Relaxed surfaces of TiSiGe (Cmcm)

Miller indices refer to the conventional cell with roughly a = 3.7 Å, b = 13.7 Å, c = 3.6 Å. A slab's termination, or an adsorbate's site, needn't be the most stable one. Unless it was free, the lattice is the bulk crystal's, which may come from another functional.

A (131) slab (8 Ge, 8 Si and 8 Ti atoms), relaxed in RPBE:
24
Lattice="5.197 0 0 1.3235 8.0176 0 0 0 21.8868" pbc="T T F"
Ge 0.585 0.834 7.295
Ge 3.189 0.898 7.281
Si 3.247 5.797 7.277
Ti 4.456 3.362 7.639
Si 1.879 3.875 7.595
Ti 5.839 6.304 7.795
Ti 1.906 2.087 9.707
Si 5.82 4.526 9.661
Ge 4.493 7.628 9.71
Ge 1.906 7.653 9.754
Ti 3.188 5.111 9.905
Si 4.499 2.513 10.002
Si 3.216 3.416 11.885
Ti 4.527 0.818 11.982
Ge 1.935 6.295 12.133
Si 1.895 1.404 12.226
Ti 5.809 3.842 12.18
Ge 4.546 6.319 12.177
Ti 3.199 7.643 14.091
Ti 3.258 2.568 14.248
Si 0.639 2.055 14.292
Si 4.467 0.132 14.61
Ge 4.526 5.031 14.606
Ge 1.932 5.096 14.592

A (131) slab with H added as an adsorbate (16 Ge, 1 H, 16 Si and 16 Ti atoms), relaxed in RPBE with the first 24 atoms held:
49
Lattice="-3.8735 8.0176 0 -6.5205 -8.0176 0 0 0 21.8868" pbc="T T F"
Ge -5.935 -7.184 6.045
Si -8.47 -2.22 6.027
Si -3.273 -2.22 6.027
Ge -4.612 0.834 6.045
Ge -7.205 0.898 6.031
Ge -2.008 0.898 6.031
Si -4.642 -4.143 6.345
Si -3.318 3.875 6.345
Ti -7.261 -4.656 6.389
Ti -5.938 3.362 6.389
Ti -5.879 -1.713 6.545
Ti -4.555 6.304 6.545
Si -5.898 -3.492 8.411
Si -4.574 4.526 8.411
Ge -9.812 -0.365 8.504
Ge -7.225 -0.389 8.46
Ge -4.615 -0.365 8.504
Ge -2.028 -0.389 8.46
Ti -8.488 2.087 8.457
Ti -3.291 2.087 8.457
Ti -8.53 -2.906 8.655
Ti -3.333 -2.906 8.655
Si -7.219 -5.504 8.752
Si -5.895 2.513 8.752
Si -1.994 3.42 10.649
Ti -5.859 0.792 10.75
Ti -0.665 0.825 10.729
Si -7.187 3.418 10.657
Ge -7.166 -1.708 10.837
Ge -4.573 -1.739 10.912
Ge -1.965 -1.69 10.864
Si -8.493 1.408 10.95
Si -3.299 1.407 10.933
Ti -4.61 3.85 10.949
Ge -3.258 6.273 10.945
Ti -5.927 -4.163 10.959
Ti -8.448 -0.334 12.794
Ti -3.255 -0.304 12.796
Si -4.548 2.001 13.013
Ti -7.164 2.544 13.04
Ti -1.943 2.505 13.016
Si -5.881 -6.088 13.054
Ge -7.505 -2.858 13.245
Ge -2.336 -2.873 13.266
Si -5.962 0.119 13.35
Si -0.708 0.013 13.363
Ge -3.813 4.361 13.679
Ge -5.205 -3.767 13.752
H -4.825 -0.826 13.98

A (131) slab with H added as an adsorbate (16 Ge, 1 H, 16 Si and 16 Ti atoms), relaxed in RPBE with the first 24 atoms held:
49
Lattice="-3.8735 8.0176 0 -6.5205 -8.0176 0 0 0 21.8868" pbc="T T F"
Ge -5.935 -7.184 6.045
Si -8.47 -2.22 6.027
Si -3.273 -2.22 6.027
Ge -4.612 0.834 6.045
Ge -7.205 0.898 6.031
Ge -2.008 0.898 6.031
Si -4.642 -4.143 6.345
Si -3.318 3.875 6.345
Ti -7.261 -4.656 6.389
Ti -5.938 3.362 6.389
Ti -5.879 -1.713 6.545
Ti -4.555 6.304 6.545
Si -5.898 -3.492 8.411
Si -4.574 4.526 8.411
Ge -9.812 -0.365 8.504
Ge -7.225 -0.389 8.46
Ge -4.615 -0.365 8.504
Ge -2.028 -0.389 8.46
Ti -8.488 2.087 8.457
Ti -3.291 2.087 8.457
Ti -8.53 -2.906 8.655
Ti -3.333 -2.906 8.655
Si -7.219 -5.504 8.752
Si -5.895 2.513 8.752
Ti -5.873 0.816 10.73
Ti -0.684 0.816 10.72
Si -7.194 3.409 10.651
Si -1.991 3.409 10.655
Ge -7.156 -1.703 10.841
Ge -1.977 -1.706 10.827
Si -8.501 1.39 10.938
Si -3.305 1.402 10.94
Ge -3.246 6.273 10.94
Ti -5.925 -4.175 10.953
Ge -4.584 -1.738 10.963
Ti -4.608 3.854 10.953
Ti -8.377 -0.34 12.8
Ti -3.183 -0.297 12.819
Si -5.88 -6.108 13.033
Si -4.571 1.973 13.027
Ti -7.154 2.479 13.019
Ti -1.961 2.489 13.024
Si -0.599 -0.188 13.225
Ge -6.202 5.118 13.25
Ge -7.506 -2.893 13.26
Si -5.848 0.026 13.385
Ge -5.191 -3.768 13.727
Ge -3.821 4.314 13.707
H -1.914 0.733 13.993

A (131) slab with H added as an adsorbate (16 Ge, 1 H, 16 Si and 16 Ti atoms), relaxed in RPBE with the first 24 atoms held:
49
Lattice="-3.8735 8.0176 0 -6.5205 -8.0176 0 0 0 21.8868" pbc="T T F"
Ge -5.935 -7.184 6.045
Si -8.47 -2.22 6.027
Si -3.273 -2.22 6.027
Ge -4.612 0.834 6.045
Ge -7.205 0.898 6.031
Ge -2.008 0.898 6.031
Si -4.642 -4.143 6.345
Si -3.318 3.875 6.345
Ti -7.261 -4.656 6.389
Ti -5.938 3.362 6.389
Ti -5.879 -1.713 6.545
Ti -4.555 6.304 6.545
Si -5.898 -3.492 8.411
Si -4.574 4.526 8.411
Ge -9.812 -0.365 8.504
Ge -7.225 -0.389 8.46
Ge -4.615 -0.365 8.504
Ge -2.028 -0.389 8.46
Ti -8.488 2.087 8.457
Ti -3.291 2.087 8.457
Ti -8.53 -2.906 8.655
Ti -3.333 -2.906 8.655
Si -7.219 -5.504 8.752
Si -5.895 2.513 8.752
Si -7.196 3.407 10.648
Si -1.992 3.391 10.626
Ti -5.873 0.818 10.729
Ti -0.67 0.817 10.738
Ge -7.16 -1.701 10.84
Ge -1.97 -1.676 10.817
Si -8.494 1.393 10.941
Ge -3.249 6.321 10.9
Ti -5.936 -4.179 10.976
Ge -4.576 -1.748 10.968
Si -3.321 1.407 10.954
Ti -4.614 3.887 11.015
Ti -8.427 -0.362 12.813
Ti -3.236 -0.33 12.811
Ti -1.895 2.442 12.978
Ti -7.145 2.465 13.007
Si -5.862 -6.129 13.056
Ge -2.415 -2.928 13.12
Si -4.53 1.992 13.088
Ge -7.404 -2.857 13.247
Si -5.86 0.042 13.369
Si -0.674 -0.031 13.36
Ge -3.528 4.533 13.452
Ge -5.191 -3.843 13.837
H -3.937 4.868 14.929

A (131) slab with OH added as an adsorbate (16 Ge, 1 H, 1 O, 16 Si and 16 Ti atoms), relaxed in RPBE with the first 24 atoms held:
50
Lattice="-3.8735 8.0176 0 -6.5205 -8.0176 0 0 0 21.8868" pbc="T T F"
Ge -5.935 -7.184 6.045
Si -8.47 -2.22 6.027
Si -3.273 -2.22 6.027
Ge -4.612 0.834 6.045
Ge -7.205 0.898 6.031
Ge -2.008 0.898 6.031
Si -4.642 -4.143 6.345
Si -3.318 3.875 6.345
Ti -7.261 -4.656 6.389
Ti -5.938 3.362 6.389
Ti -5.879 -1.713 6.545
Ti -4.555 6.304 6.545
Si -5.898 -3.492 8.411
Si -4.574 4.526 8.411
Ge -9.812 -0.365 8.504
Ge -7.225 -0.389 8.46
Ge -4.615 -0.365 8.504
Ge -2.028 -0.389 8.46
Ti -8.488 2.087 8.457
Ti -3.291 2.087 8.457
Ti -8.53 -2.906 8.655
Ti -3.333 -2.906 8.655
Si -7.219 -5.504 8.752
Si -5.895 2.513 8.752
Si -1.995 3.41 10.644
Ti -0.666 0.815 10.723
Si -7.195 3.426 10.66
Ge -7.164 -1.694 10.824
Ti -5.867 0.791 10.755
Ge -4.568 -1.741 10.92
Ge -1.965 -1.687 10.86
Si -8.492 1.407 10.945
Si -3.298 1.402 10.939
Ti -4.609 3.854 10.95
Ge -3.254 6.27 10.919
Ti -5.935 -4.158 10.968
Ti -8.463 -0.347 12.789
Ti -3.267 -0.31 12.832
Si -5.907 -6.149 13.023
Si -4.562 2.063 12.984
Ti -1.943 2.493 13.017
Ti -7.2 2.574 13.045
Ge -7.537 -2.835 13.22
Ge -6.127 5.111 13.224
Si -0.728 -0.045 13.347
Si -6.035 0.224 13.41
Ge -3.706 4.428 13.652
Ge -5.363 -3.914 13.836
O -4.76 -0.642 14.331
H -5.022 -1.549 14.609

A (131) slab with OH added as an adsorbate (16 Ge, 1 H, 1 O, 16 Si and 16 Ti atoms), relaxed in RPBE with the first 24 atoms held:
50
Lattice="-3.8735 8.0176 0 -6.5205 -8.0176 0 0 0 21.8868" pbc="T T F"
Ge -5.935 -7.184 6.045
Si -8.47 -2.22 6.027
Si -3.273 -2.22 6.027
Ge -4.612 0.834 6.045
Ge -7.205 0.898 6.031
Ge -2.008 0.898 6.031
Si -4.642 -4.143 6.345
Si -3.318 3.875 6.345
Ti -7.261 -4.656 6.389
Ti -5.938 3.362 6.389
Ti -5.879 -1.713 6.545
Ti -4.555 6.304 6.545
Si -5.898 -3.492 8.411
Si -4.574 4.526 8.411
Ge -9.812 -0.365 8.504
Ge -7.225 -0.389 8.46
Ge -4.615 -0.365 8.504
Ge -2.028 -0.389 8.46
Ti -8.488 2.087 8.457
Ti -3.291 2.087 8.457
Ti -8.53 -2.906 8.655
Ti -3.333 -2.906 8.655
Si -7.219 -5.504 8.752
Si -5.895 2.513 8.752
Si -1.983 3.418 10.634
Ti -5.889 0.81 10.718
Ti -0.676 0.815 10.716
Si -7.17 3.379 10.681
Ge -4.588 -1.713 10.829
Ti -5.899 -4.172 10.93
Ge -7.178 -1.704 10.917
Ge -1.98 -1.688 10.87
Ti -4.593 3.845 10.947
Ge -3.263 6.282 10.897
Si -8.496 1.373 10.986
Si -3.311 1.407 10.955
Ti -8.535 -0.393 12.839
Ti -3.328 -0.365 12.825
Si -5.939 -5.993 12.958
Si -4.589 2 12.976
Ti -1.974 2.569 12.996
Ge -4.63 -2.8 13.241
Si -5.937 0.022 13.287
Ti -7.187 2.611 13.318
Ge -5.87 5.157 13.258
Ge -7.206 -3.03 13.366
Si -0.755 0.124 13.359
Ge -3.272 5.1 13.392
O -7.314 2.726 15.136
H -7.607 3.243 15.898

A (131) slab (16 Ge, 16 Si and 16 Ti atoms), relaxed in RPBE with the first 24 atoms held:
48
Lattice="-3.8735 8.0176 0 -6.5205 -8.0176 0 0 0 21.8868" pbc="T T F"
Ge -5.935 -7.184 6.045
Si -8.47 -2.22 6.027
Si -3.273 -2.22 6.027
Ge -4.612 0.834 6.045
Ge -7.205 0.898 6.031
Ge -2.008 0.898 6.031
Si -4.642 -4.143 6.345
Si -3.318 3.875 6.345
Ti -7.261 -4.656 6.389
Ti -5.938 3.362 6.389
Ti -5.879 -1.713 6.545
Ti -4.555 6.304 6.545
Si -5.898 -3.492 8.411
Si -4.574 4.526 8.411
Ge -9.812 -0.365 8.504
Ge -7.225 -0.389 8.46
Ge -4.615 -0.365 8.504
Ge -2.028 -0.389 8.46
Ti -8.488 2.087 8.457
Ti -3.291 2.087 8.457
Ti -8.53 -2.906 8.655
Ti -3.333 -2.906 8.655
Si -7.219 -5.504 8.752
Si -5.895 2.513 8.752
Ti -5.871 0.818 10.729
Ti -0.677 0.821 10.729
Si -7.19 3.412 10.65
Si -1.992 3.415 10.65
Ge -1.963 -1.694 10.849
Ge -7.157 -1.698 10.852
Si -8.499 1.396 10.94
Si -3.304 1.404 10.942
Ti -5.923 -4.168 10.955
Ge -4.574 -1.739 10.956
Ti -4.604 3.85 10.951
Ge -3.25 6.279 10.955
Ti -8.428 -0.328 12.81
Ti -3.231 -0.326 12.809
Si -5.865 -6.061 13.049
Si -4.541 1.959 13.048
Ti -7.139 2.482 13.013
Ti -1.94 2.486 13.014
Ge -7.5 -2.889 13.255
Ge -6.173 5.128 13.253
Si -5.867 0.028 13.366
Si -0.672 0.029 13.369
Ge -5.144 -3.71 13.706
Ge -3.811 4.323 13.696
